Relaxed structures from a DFT study of atomic P adsorbed on Al-terminated RuAl(100)

They can include metastable forms and reference structures, such as a clean host or a free molecule. Learned potentials proposed many of the starting structures, and made any amorphous part.

A slab (Al48PRu36), relaxed in rev-vdW-DF2 with the first 48 atoms held:
85
Lattice="10.7907 0 0 -4.1503 9.9606 0 0 0 22.5" pbc="T T F"
Al 0 0 6
Al 4.15 0.83 6
Al 8.3 1.66 6
Al 1.66 2.49 6
Al 5.81 3.32 6
Al -0.83 4.15 6
Al 3.32 4.98 6
Al 7.471 5.81 6
Al 0.83 6.64 6
Al 4.98 7.471 6
Al -1.66 8.3 6
Al 2.49 9.131 6
Ru 2.075 0.415 7.496
Ru 6.225 1.245 7.496
Ru -0.415 2.075 7.496
Ru 3.735 2.905 7.496
Ru 7.886 3.735 7.496
Ru 1.245 4.565 7.496
Ru 5.395 5.395 7.496
Ru -1.245 6.225 7.496
Ru 2.905 7.056 7.496
Ru 7.055 7.886 7.496
Ru 0.415 8.716 7.496
Ru 4.565 9.546 7.496
Al 0 0 8.993
Al 4.15 0.83 8.993
Al 8.3 1.66 8.993
Al 1.66 2.49 8.993
Al 5.81 3.32 8.993
Al -0.83 4.15 8.993
Al 3.32 4.98 8.993
Al 7.471 5.81 8.993
Al 0.83 6.64 8.993
Al 4.98 7.471 8.993
Al -1.66 8.3 8.993
Al 2.49 9.131 8.993
Ru 2.075 0.415 10.489
Ru 6.225 1.245 10.489
Ru -0.415 2.075 10.489
Ru 3.735 2.905 10.489
Ru 7.886 3.735 10.489
Ru 1.245 4.565 10.489
Ru 5.395 5.395 10.489
Ru -1.245 6.225 10.489
Ru 2.905 7.056 10.489
Ru 7.055 7.886 10.489
Ru 0.415 8.716 10.489
Ru 4.565 9.546 10.489
Al 0 0.017 11.979
Al 4.143 0.833 11.97
Al 8.308 1.657 11.97
Al 1.66 2.473 11.979
Al 5.805 3.326 11.97
Al -0.826 4.135 11.97
Al 3.336 4.987 11.979
Al 7.455 5.808 11.97
Al 0.846 6.643 11.97
Al 4.965 7.464 11.979
Al -1.665 8.316 11.97
Al 2.496 9.125 11.97
Ru -1.245 6.226 13.436
Ru 6.225 1.245 13.519
Ru 3.743 2.9 13.536
Ru 7.89 3.743 13.501
Ru 1.244 4.566 13.501
Ru 7.056 7.885 13.501
Ru 0.41 8.708 13.501
Ru 4.558 9.55 13.536
Ru 2.077 0.398 13.566
Ru -0.417 2.091 13.565
Ru 5.411 5.4 13.565
Ru 2.889 7.051 13.566
Al 4.159 0.809 14.795
Al 8.292 1.682 14.795
Al 1.663 2.507 14.797
Al 5.833 3.321 14.795
Al 3.306 4.971 14.797
Al 4.995 7.479 14.797
Al 2.467 9.13 14.795
Al 6.638 9.944 14.797
Al -0.837 4.19 14.862
Al 7.51 5.82 14.862
Al 0.79 6.631 14.864
Al -1.654 8.26 14.864
P -1.246 6.224 16.235
